Relaxed structures from a DFT study of these cases:
- an O vacancy with added H and F near the interface of amorphous HfO2 on amorphous InGaZn4O7
- an O vacancy near the interface of amorphous HfO2 on amorphous InGaZn4O7

They can include metastable forms and reference structures, such as a clean host or a free molecule. Learned potentials proposed many of the starting structures, and made any amorphous part.

A periodic cell (FGa11HHf40In11O156Zn44), relaxed in HSE06:
264
Lattice="11 0 0 0 11 0 0 0 26.5684" pbc="T T T"
O 4.37 8.598 0.131
O 10.935 7.1 0.545
O 2.929 6.466 0.658
In 1.48 2.495 0.84
O 6.76 8.947 0.913
O 9.708 9.483 0.88
Zn 7.338 7.085 1.105
Zn 0.155 10.771 1.054
O 6.166 5.53 1.315
Zn 5.913 1.762 1.403
Zn 2.851 8.354 1.45
O 1.281 4.452 1.458
O 1.851 9.948 1.512
O 5.154 10.955 1.512
In 7.976 10.485 1.568
O 10.88 1.566 2.016
Zn 4.424 6.028 1.962
Zn 3.317 0.05 2.163
Zn 10.176 7.913 2.177
O 7.835 1.405 2.288
O 2.641 1.859 2.457
Zn 5.528 9.135 2.504
O 5.433 3.193 2.581
O 8.911 4.101 2.666
Zn 6.931 4.351 2.688
Ga 9.316 2.34 2.753
O 8.44 7.221 2.775
O 4.225 7.795 2.878
Zn 1.501 5.16 3.193
O 3.479 5.395 3.594
O 7.05 9.934 3.569
Zn 1.004 1.836 3.708
In 3.765 3.193 3.715
O 0.136 6.492 3.654
O 10.267 9.154 3.918
O 3.993 10.58 4.018
In 9.071 5.678 4.102
Zn 5.793 0.204 4.407
O 1.756 3.511 4.418
Zn 8.219 8.641 4.394
O 9.976 1.868 4.49
O 7.121 4.867 4.606
Ga 3.617 7.022 4.607
O 2.199 8.35 4.579
Zn 10.151 10.932 4.71
Ga 0.418 7.94 4.768
O 5.046 2.07 5.034
O 1.288 0.295 5.085
Ga 2.746 10.023 5.17
Zn 6.4 3.356 5.484
O 8.309 7.178 5.653
O 5.061 7.377 5.696
O 10.073 4.942 5.84
Zn 1.074 4.667 5.881
Zn 9.593 3.044 6.087
Zn 6.55 6.145 6.051
O 8.918 10.429 6.111
O 2.405 6.086 6.189
O 6.018 10.834 6.398
Ga 1.224 1.331 6.641
O 0.117 7.937 6.578
O 7.795 2.417 6.734
Zn 4.71 1.32 6.773
Zn 5.335 8.948 6.815
Ga 7.692 0.506 6.938
O 0.494 2.974 6.907
O 5.41 4.512 6.875
O 3.283 9.485 6.891
In 9.5 6.553 7.29
Zn 10.189 9.566 7.342
O 2.893 1.114 7.385
Zn 3.757 5.332 7.401
Zn 2.047 7.693 7.528
O 0.177 0.26 7.713
O 7.685 5.533 7.979
In 6.622 3.686 8.427
O 6.314 8.348 8.41
O 5.28 2.045 8.508
Ga 2.702 10.463 8.49
O 7.721 0.265 8.747
Zn 0.691 3.893 8.688
O 10.732 5.584 8.696
O 3.561 6.901 8.708
O 9.395 8.393 8.733
O 2.652 4.165 8.856
O 1.523 9.079 8.907
Zn 3.364 2.382 9.196
Ga 0.297 0.924 9.434
Zn 5.791 0.536 9.598
In 6.804 6.516 9.577
O 4.234 10.268 9.621
Zn 4.612 8.332 9.656
O 2.099 0.819 9.81
O 10.728 2.598 9.779
In 7.731 9.368 9.828
O 5.438 4.948 10.024
In 10.912 8.932 10.246
In 3.399 5.575 10.338
Zn 8.309 1.376 10.417
O 7.413 3.146 10.409
Ga 10.312 5.935 10.419
O 10.146 10.895 10.365
O 8.485 6.122 10.859
O 6.297 8.054 10.915
O 4.105 2.15 11.045
O 6.966 0.024 11.097
O 0.547 7.134 11.068
Zn 5.61 3.393 11.367
In 3.392 0.068 11.537
O 3.801 7.373 11.508
O 9.027 8.881 11.492
Zn 8.498 4.286 11.625
Zn 10.812 2.658 11.729
O 10.515 4.587 11.675
O 2.588 4.747 12.05
Zn 2.118 8.143 12.03
O 1.624 9.989 11.965
Zn 9.511 10.647 12.239
O 9.141 1.633 12.277
Zn 2.802 2.75 12.406
Zn 8.333 7.391 12.512
Ga 5.229 8.034 12.545
O 4.781 9.823 12.595
Zn 0.819 5.56 12.86
Zn 6.441 10.823 12.945
O 1.061 1.959 12.976
O 5.204 4.019 13.199
O 6.562 7.042 13.404
O 3.761 0.989 13.471
O 8.255 4.12 13.561
O 1.533 7.305 13.646
Zn 1.076 10.903 13.715
O 6.569 1.638 13.77
Ga 8.292 2.278 13.829
Zn 3.517 5.001 13.798
Zn 6.539 5.119 13.931
O 9.575 6.636 13.898
O 10.229 9.975 13.886
H 0.963 4.652 14.18
Zn 10.79 8.108 14.275
O 7.179 9.603 14.313
O 3.03 3.18 14.447
O 4.532 8.193 14.636
Zn 4.101 10.296 14.586
Hf 4.862 2.235 14.717
O 2.22 9.792 14.946
Hf 1.181 2.741 14.986
O 9.2 1.434 15.163
F 10.403 3.693 15.388
Hf 9.151 5.345 15.399
Hf 2.579 7.749 15.377
Hf 8.769 10.317 15.404
O 3.103 5.798 15.501
Hf 6.507 7.895 15.525
O 0.997 0.918 15.571
O 7.229 5.931 15.621
O 4.813 0.69 16.031
O 5.06 3.785 16.088
O 0.643 7.813 16.092
O 8.48 8.326 16.138
O 8.043 3.782 16.241
O 10.331 9.954 16.582
O 7.585 0.397 16.67
O 1.793 3.377 16.82
Hf 1.355 10.314 16.881
O 5.355 6.557 17.036
O 5.843 9.098 17.008
Hf 8.719 2.111 17.19
Hf 3.359 4.663 17.186
O 9.767 6.017 17.165
O 2.897 8.765 17.175
Hf 6.538 4.705 17.414
Hf 10.156 8.024 17.469
Hf 5.845 0.061 17.713
O 1.93 0.761 18.072
O 10.175 3.503 18.138
Hf 4.449 7.916 18.195
O 10.106 1.009 18.272
O 7.224 2.794 18.35
O 2.972 6.245 18.397
Hf 0.855 2.333 18.532
O 4.852 4.248 18.545
O 0.417 9.355 18.603
O 7.631 5.803 18.771
O 8.797 8.647 18.937
O 4.691 9.871 18.976
O 7.4 0.198 19.124
O 5.052 1.476 19.238
O 2.278 3.807 19.23
Hf 9.499 5.109 19.234
O 0.267 6.837 19.331
Hf 9.3 10.614 19.576
O 5.606 7.433 19.849
Hf 4.141 3.209 20.125
Hf 1.8 5.668 20.133
Hf 7.158 1.964 20.343
Hf 7.64 7.699 20.301
O 8.586 3.646 20.429
Hf 1.04 8.765 20.381
O 0.584 1.991 20.519
O 2.36 10.307 20.576
Hf 4.321 10.951 20.576
O 2.691 7.556 20.706
O 8.95 1.129 20.844
O 10.897 4.668 20.76
O 8.942 6.406 20.955
O 10.829 10.321 21.037
O 5.852 3.391 21.132
O 3.291 1.647 21.196
O 3.529 4.967 21.222
O 8.313 9.507 21.3
O 6.1 0.517 21.478
Hf 9.969 2.739 21.583
Hf 4.67 7.36 21.688
Hf 1.539 0.71 21.845
O 4.681 9.421 21.904
O 10.926 7.959 22.065
O 6.683 7.969 22.17
O 1.365 5.901 22.34
Hf 10.176 5.888 22.496
O 7.816 2.506 22.686
O 5.728 5.867 22.655
Hf 6.561 10.022 22.73
O 10.804 1.139 22.948
Hf 9.862 9.836 22.851
O 1.69 3.216 22.956
Hf 6.513 4.049 22.983
O 1.567 9.712 22.998
O 10.264 3.927 23.216
Hf 2.909 4.639 23.164
O 3.547 7.255 23.375
Hf 1.522 7.691 23.444
O 8.246 5.467 23.453
O 4.59 3.463 23.638
O 8.258 10.855 23.572
O 2.345 0.963 23.777
O 8.823 8.236 23.781
Hf 7.083 7.061 24.103
O 5.704 0.572 24.251
Hf 0.501 2.451 24.497
O 10.946 6.712 24.476
O 6.039 8.875 24.509
Hf 7.733 1.483 24.654
O 10.748 9.663 24.749
Hf 4.039 1.856 24.855
Zn 9.105 4.118 24.912
O 2.438 5.655 24.872
O 7.15 3.553 24.976
Hf 1.811 10.415 24.992
O 9.513 2.079 25.121
O 5.572 6.105 25.262
O 2.128 8.4 25.262
Hf 3.88 7.144 25.476
O 2.369 2.893 25.572
Hf 9.835 8.081 25.643
O 10.959 4.093 25.738
O 3.636 0.004 25.759
O 8.176 6.984 25.908
O 0.803 0.867 26.047
Hf 5.535 10.164 26.071
O 7.256 0.375 26.324
Zn 5.876 4.382 26.267
O 5.072 2.586 26.378
Hf 1.069 5.622 26.403

A periodic cell (FGa11HHf40In11O156Zn44), relaxed in HSE06:
264
Lattice="11 0 0 0 11 0 0 0 26.5684" pbc="T T T"
O 4.382 8.601 0.119
O 10.953 7.116 0.549
O 2.941 6.475 0.635
In 1.505 2.516 0.825
O 6.76 8.955 0.92
O 9.711 9.497 0.891
Zn 0.157 10.792 1.04
Zn 7.335 7.093 1.101
O 6.16 5.54 1.319
Zn 5.907 1.771 1.414
O 1.31 4.471 1.444
Zn 2.852 8.365 1.425
O 1.849 9.957 1.502
O 5.156 10.961 1.522
In 7.975 10.493 1.574
O 10.884 1.59 2.002
Zn 4.414 6.035 1.96
Zn 3.315 0.055 2.16
Zn 10.172 7.923 2.178
O 7.831 1.415 2.287
O 2.64 1.868 2.452
Zn 5.524 9.141 2.505
O 5.424 3.198 2.599
Ga 9.314 2.351 2.742
O 8.899 4.11 2.666
Zn 6.92 4.357 2.692
O 8.434 7.229 2.774
O 4.215 7.805 2.873
Zn 1.485 5.164 3.191
O 3.465 5.407 3.597
O 7.038 9.944 3.577
Zn 0.995 1.839 3.698
In 3.75 3.202 3.723
O 0.122 6.492 3.659
O 10.254 9.155 3.925
O 3.973 10.581 4.021
In 9.051 5.684 4.1
Zn 5.77 0.202 4.415
O 1.737 3.518 4.415
Zn 8.206 8.648 4.396
O 9.963 1.87 4.483
O 7.101 4.867 4.616
Ga 3.608 7.034 4.599
O 2.183 8.348 4.587
Zn 10.134 10.936 4.709
Ga 0.403 7.938 4.774
O 5.021 2.069 5.043
O 1.27 0.298 5.081
Ga 2.726 10.025 5.174
Zn 6.377 3.354 5.487
O 8.277 7.181 5.652
O 5.038 7.379 5.705
O 10.044 4.939 5.836
Zn 1.046 4.668 5.884
Zn 9.566 3.041 6.08
Zn 6.52 6.14 6.059
O 8.897 10.431 6.109
O 2.374 6.081 6.212
O 5.989 10.835 6.411
Ga 1.198 1.328 6.64
O 0.088 7.934 6.581
O 7.769 2.413 6.738
Zn 4.679 1.325 6.781
Zn 5.305 8.948 6.831
Ga 7.669 0.503 6.937
O 0.466 2.969 6.906
O 5.368 4.5 6.885
O 3.255 9.486 6.898
In 9.459 6.551 7.281
Zn 10.156 9.557 7.342
O 2.863 1.115 7.391
Zn 3.721 5.329 7.428
Zn 2.022 7.681 7.536
O 0.16 0.244 7.712
O 7.634 5.537 7.985
In 6.578 3.682 8.436
O 6.277 8.35 8.43
O 5.237 2.038 8.53
Ga 2.668 10.46 8.494
O 7.699 0.251 8.745
Zn 0.652 3.878 8.693
O 10.691 5.571 8.67
O 3.531 6.892 8.74
O 9.367 8.378 8.736
O 2.606 4.168 8.895
O 1.504 9.062 8.918
Zn 3.323 2.382 9.215
Ga 0.264 0.91 9.434
Zn 5.767 0.503 9.569
In 6.74 6.512 9.589
O 4.196 10.265 9.632
Zn 4.573 8.33 9.689
O 2.066 0.815 9.813
O 10.683 2.58 9.775
In 7.702 9.35 9.846
O 5.381 4.942 10.052
In 10.886 8.917 10.241
Zn 8.257 1.353 10.408
O 7.359 3.133 10.409
In 3.346 5.571 10.38
Ga 10.243 5.931 10.376
O 10.129 10.868 10.368
O 8.435 6.116 10.849
O 6.25 8.05 10.939
O 6.914 0.001 11.087
O 4.017 2.192 11.085
O 0.514 7.105 11.051
Zn 5.559 3.385 11.387
In 3.375 0.089 11.544
O 3.767 7.369 11.54
O 9.01 8.864 11.497
Zn 8.461 4.275 11.595
O 10.485 4.582 11.634
Zn 10.743 2.642 11.726
O 1.603 10.01 11.974
O 2.492 4.771 12.121
Zn 2.115 8.191 12.062
O 9.083 1.582 12.237
Zn 9.518 10.618 12.26
Zn 2.697 2.745 12.461
Zn 8.317 7.383 12.532
Ga 5.196 8.03 12.596
O 4.753 9.839 12.621
Zn 0.767 5.708 12.683
O 0.948 1.977 13.032
Zn 6.442 10.797 12.952
O 5.177 4.036 13.228
O 6.554 7.024 13.415
O 3.658 1.006 13.485
O 8.273 4.059 13.524
O 1.521 7.275 13.642
O 6.487 1.638 13.742
Zn 1.071 10.907 13.741
Ga 8.226 2.216 13.789
Zn 3.511 4.998 13.833
O 9.553 6.621 13.88
O 10.249 9.941 13.906
Zn 6.566 5.093 13.964
Zn 10.763 8.067 14.31
O 7.222 9.597 14.306
F 0.267 4.635 14.375
O 2.893 3.212 14.466
O 4.537 8.165 14.604
Zn 4.095 10.304 14.592
Hf 4.776 2.258 14.705
O 2.221 9.787 14.946
O 9.234 1.391 15.058
Hf 1.021 2.705 15.064
Hf 9.286 5.165 15.315
Hf 2.599 7.744 15.367
Hf 8.805 10.286 15.432
O 3.063 5.787 15.53
Hf 6.576 7.85 15.519
O 0.972 0.887 15.63
O 7.337 5.903 15.596
H 10.306 3.34 15.911
O 4.82 0.698 16.005
O 8.02 3.728 16.133
O 5.024 3.792 16.077
O 0.67 7.818 16.092
O 8.496 8.317 16.161
O 7.649 0.439 16.664
O 10.342 9.914 16.657
O 1.771 3.353 16.843
Hf 1.371 10.263 16.909
O 5.425 6.583 16.986
O 5.885 9.116 16.977
Hf 8.837 2.154 17.111
O 9.802 5.936 17.053
O 2.954 8.749 17.141
Hf 3.347 4.649 17.208
Hf 6.592 4.72 17.368
Hf 10.194 7.93 17.484
Hf 5.886 0.074 17.674
O 1.948 0.712 18.106
Hf 4.514 7.937 18.16
O 10.151 0.992 18.262
O 7.326 2.822 18.311
O 10.191 3.486 18.253
O 3.011 6.26 18.415
Hf 0.879 2.304 18.548
O 4.899 4.28 18.523
O 0.558 9.204 18.609
O 7.676 5.825 18.722
O 4.706 9.901 18.946
O 8.863 8.643 18.95
O 7.394 0.182 19.121
O 5.105 1.518 19.21
O 2.307 3.828 19.214
Hf 9.532 5.122 19.238
O 0.177 6.649 19.205
Hf 9.286 10.632 19.565
O 5.631 7.452 19.838
Hf 4.182 3.255 20.11
Hf 1.788 5.678 20.122
Hf 7.181 2.007 20.287
Hf 7.669 7.722 20.3
O 0.596 2.027 20.534
O 8.565 3.692 20.487
Hf 1.113 8.876 20.451
Hf 4.373 0 20.553
O 2.403 10.382 20.625
O 2.668 7.556 20.741
O 8.954 1.168 20.813
O 10.889 4.673 20.819
O 8.935 6.418 20.974
O 10.828 10.369 21.021
O 5.884 3.411 21.13
O 3.337 1.701 21.167
O 3.527 4.959 21.235
O 8.327 9.532 21.298
O 6.132 0.557 21.47
Hf 9.959 2.769 21.595
Hf 4.697 7.373 21.684
Hf 1.577 0.809 21.87
O 4.72 9.444 21.863
O 10.954 7.947 22.037
O 6.704 7.988 22.169
O 1.38 5.878 22.352
Hf 10.177 5.898 22.505
O 5.755 5.884 22.645
O 7.852 2.522 22.727
Hf 6.591 10.046 22.709
O 1.677 3.132 22.91
Hf 9.908 9.856 22.859
O 10.817 1.138 22.976
Hf 6.535 4.06 22.984
O 1.51 9.709 22.98
Hf 2.881 4.579 23.155
O 10.275 3.931 23.253
O 3.586 7.321 23.374
Hf 1.551 7.675 23.429
O 8.26 5.473 23.473
O 4.6 3.469 23.632
O 8.287 10.865 23.572
O 2.437 0.922 23.761
O 8.864 8.238 23.77
Hf 7.104 7.084 24.097
O 5.72 0.596 24.254
Hf 0.469 2.47 24.518
O 10.972 6.727 24.483
O 6.07 8.902 24.501
Hf 7.747 1.489 24.657
O 2.452 5.672 24.834
O 10.75 9.701 24.779
Hf 4.065 1.856 24.857
Zn 9.097 4.139 24.935
O 7.149 3.559 24.991
Hf 1.825 10.42 24.98
O 9.515 2.092 25.169
O 2.137 8.411 25.248
O 5.598 6.121 25.256
O 2.364 2.92 25.525
Hf 3.903 7.151 25.457
Hf 9.854 8.1 25.645
O 3.647 0.015 25.781
O 10.958 4.117 25.755
O 8.189 7.014 25.91
O 0.83 0.887 26.039
Hf 5.546 10.171 26.072
O 7.26 0.38 26.329
Zn 5.878 4.394 26.269
O 5.059 2.605 26.399
Hf 1.086 5.647 26.386

A periodic cell (FGa11HHf40In11O156Zn44, charge +1, net moment 1 μB), relaxed in HSE06:
264
Lattice="11 0 0 0 11 0 0 0 26.5684" pbc="T T T"
O 4.37 8.619 0.121
O 10.933 7.096 0.554
O 2.933 6.492 0.677
In 1.441 2.514 0.843
O 6.747 8.969 0.916
O 9.709 9.477 0.884
Zn 0.128 10.792 1.045
Zn 7.357 7.126 1.131
O 6.175 5.583 1.348
Zn 6.016 1.725 1.439
O 1.868 9.985 1.361
O 1.298 4.47 1.477
Zn 2.855 8.379 1.464
O 5.136 10.988 1.48
In 7.992 10.465 1.592
O 10.864 1.572 2.012
Zn 4.423 6.058 1.986
Zn 3.303 0.077 2.131
Zn 10.186 7.913 2.195
O 7.845 1.392 2.32
O 5.382 3.22 2.447
O 2.621 1.871 2.452
Zn 5.511 9.159 2.51
O 8.886 4.108 2.666
Zn 6.902 4.35 2.703
Ga 9.315 2.356 2.772
O 8.444 7.246 2.788
O 4.207 7.822 2.884
Zn 1.504 5.177 3.216
O 3.492 5.404 3.602
O 7.038 9.939 3.568
Zn 1.003 1.855 3.715
In 3.768 3.203 3.689
O 0.132 6.506 3.654
O 10.272 9.172 3.916
O 3.979 10.597 3.986
In 9.054 5.692 4.107
Zn 5.781 0.207 4.409
O 1.764 3.526 4.421
Zn 8.223 8.675 4.432
O 9.986 1.885 4.496
O 7.096 4.878 4.598
Ga 3.602 7.03 4.629
O 2.19 8.369 4.565
Zn 10.163 10.947 4.722
Ga 0.414 7.952 4.774
O 5.062 2.096 4.992
O 1.286 0.309 5.078
Ga 2.746 10.038 5.16
Zn 6.412 3.37 5.516
O 8.3 7.184 5.657
O 5.059 7.396 5.693
O 10.067 4.955 5.836
Zn 1.071 4.68 5.885
Zn 9.595 3.058 6.101
Zn 6.538 6.16 6.059
O 8.898 10.42 6.09
O 2.406 6.106 6.177
O 6.005 10.856 6.39
Ga 1.221 1.348 6.636
O 0.111 7.946 6.58
Zn 4.705 1.357 6.749
O 7.798 2.424 6.728
Zn 5.326 8.963 6.82
Ga 7.688 0.514 6.929
O 0.496 2.993 6.907
O 5.401 4.521 6.879
O 3.282 9.5 6.879
In 9.491 6.563 7.295
Zn 10.181 9.578 7.337
O 2.893 1.129 7.367
Zn 3.747 5.343 7.406
Zn 2.038 7.708 7.532
O 0.151 0.285 7.693
O 7.673 5.544 7.979
In 6.607 3.705 8.444
O 6.305 8.361 8.411
O 5.273 2.059 8.495
Ga 2.704 10.479 8.478
O 7.717 0.275 8.735
Zn 0.684 3.904 8.695
O 10.725 5.594 8.697
O 3.547 6.913 8.706
O 9.384 8.403 8.723
O 2.646 4.18 8.856
O 1.513 9.104 8.891
Zn 3.358 2.396 9.192
Ga 0.289 0.934 9.421
Zn 5.787 0.548 9.58
In 6.799 6.529 9.582
O 4.229 10.279 9.614
Zn 4.604 8.341 9.655
O 2.093 0.833 9.792
O 10.722 2.606 9.78
In 7.722 9.38 9.823
O 5.43 4.959 10.029
In 10.901 8.94 10.229
In 3.389 5.586 10.341
Zn 8.306 1.385 10.407
O 7.407 3.155 10.414
Ga 10.311 5.946 10.422
O 10.141 10.901 10.352
O 8.482 6.129 10.861
O 6.29 8.065 10.918
O 4.097 2.159 11.04
O 6.956 0.036 11.084
O 0.547 7.151 11.054
Zn 5.604 3.398 11.369
In 3.389 0.079 11.527
O 3.79 7.386 11.502
O 9.02 8.889 11.485
Zn 8.5 4.294 11.624
Zn 10.813 2.665 11.728
O 10.519 4.598 11.676
Zn 2.104 8.157 12.023
O 1.625 10.008 11.967
O 2.59 4.753 12.061
Zn 9.517 10.653 12.227
O 9.141 1.637 12.266
Zn 2.802 2.754 12.415
Zn 8.322 7.402 12.506
Ga 5.216 8.04 12.543
O 4.77 9.832 12.599
Zn 0.827 5.551 12.865
Zn 6.437 10.824 12.929
O 1.055 1.976 12.989
O 5.207 4.016 13.206
O 6.549 7.04 13.399
O 3.753 1.008 13.466
O 8.263 4.122 13.566
O 1.523 7.306 13.638
Zn 1.073 10.915 13.713
O 6.567 1.635 13.766
Ga 8.288 2.277 13.812
Zn 3.529 5.008 13.802
Zn 6.545 5.12 13.929
O 9.555 6.648 13.903
O 10.226 9.983 13.878
H 0.923 4.663 14.204
Zn 10.782 8.113 14.254
O 7.169 9.597 14.301
O 3.031 3.195 14.467
O 4.521 8.188 14.629
Zn 4.092 10.304 14.574
Hf 4.862 2.237 14.714
O 2.216 9.8 14.948
Hf 1.182 2.748 14.996
O 9.192 1.435 15.152
F 10.401 3.677 15.434
Hf 9.155 5.34 15.394
Hf 2.567 7.753 15.366
Hf 8.758 10.325 15.384
O 3.099 5.804 15.505
Hf 6.501 7.894 15.505
O 0.992 0.925 15.582
O 7.233 5.936 15.622
O 4.808 0.687 16.026
O 5.073 3.787 16.093
O 0.628 7.831 16.082
O 8.464 8.338 16.138
O 8.041 3.79 16.251
O 10.31 9.97 16.573
O 7.578 0.4 16.663
O 1.799 3.377 16.842
Hf 1.339 10.309 16.875
O 5.348 6.533 17.043
O 5.827 9.086 16.995
Hf 8.725 2.107 17.171
Hf 3.37 4.661 17.178
O 9.76 6.018 17.169
O 2.879 8.748 17.179
Hf 6.536 4.707 17.413
Hf 10.124 8.033 17.438
Hf 5.839 0.043 17.696
O 1.916 0.744 18.085
O 10.176 3.501 18.151
Hf 4.439 7.904 18.184
O 10.092 1.01 18.284
O 7.224 2.774 18.341
O 2.97 6.224 18.408
Hf 0.856 2.326 18.537
O 4.854 4.227 18.554
O 0.38 9.352 18.594
O 7.635 5.812 18.801
O 8.795 8.62 18.948
O 4.69 9.854 18.971
O 7.394 0.164 19.115
O 5.052 1.46 19.246
Hf 9.506 5.091 19.245
O 2.279 3.775 19.271
O 0.281 6.826 19.366
Hf 9.296 10.596 19.57
O 5.598 7.411 19.842
Hf 4.142 3.188 20.129
Hf 1.812 5.646 20.14
Hf 7.153 1.938 20.301
Hf 7.638 7.64 20.28
O 8.573 3.623 20.433
Hf 1.024 8.72 20.351
O 0.576 1.974 20.532
O 2.358 10.261 20.57
Hf 4.32 10.922 20.575
O 2.686 7.542 20.721
O 10.896 4.649 20.769
O 8.931 1.102 20.852
O 8.931 6.365 21.003
O 10.831 10.295 21.038
O 5.863 3.349 21.145
O 3.284 1.611 21.212
O 3.572 4.993 21.211
O 8.314 9.481 21.311
O 6.104 0.496 21.476
Hf 9.95 2.714 21.591
Hf 4.675 7.326 21.672
Hf 1.517 0.658 21.81
O 4.688 9.389 21.905
O 10.936 7.936 22.06
O 6.687 7.93 22.157
O 1.375 5.881 22.348
Hf 10.205 5.862 22.51
O 7.873 2.504 22.746
O 5.748 5.835 22.669
Hf 6.591 9.983 22.69
Hf 9.871 9.78 22.846
O 10.817 1.147 22.954
Hf 6.523 4.009 22.981
O 1.548 9.703 23.026
O 1.798 3.247 23.058
O 10.322 3.907 23.215
Hf 2.988 4.703 23.176
O 3.549 7.195 23.373
Hf 1.533 7.684 23.428
O 4.614 3.448 23.621
O 8.246 5.372 23.559
O 8.271 10.799 23.596
O 2.329 0.929 23.76
O 8.858 8.156 23.751
Hf 7.092 7.046 24.093
O 5.717 0.594 24.256
Hf 0.544 2.44 24.49
O 10.977 6.687 24.487
O 6.077 8.878 24.497
Hf 7.761 1.44 24.652
Hf 3.973 1.788 24.679
O 10.732 9.643 24.764
Zn 9.147 4.085 24.902
O 2.488 5.615 24.922
O 7.034 3.448 25.039
Hf 1.795 10.386 25.035
O 9.514 2.125 25.135
O 5.58 6.13 25.263
O 2.126 8.373 25.255
Hf 3.878 7.152 25.492
Hf 9.843 8.052 25.65
O 3.65 0.001 25.71
O 2.495 2.798 25.651
O 0.05 4.05 25.758
O 8.164 6.997 25.918
O 0.78 0.876 26.022
Hf 5.547 10.169 26.06
O 5.184 2.646 26.312
Zn 5.946 4.506 26.303
O 7.254 0.402 26.358
Hf 1.096 5.633 26.423
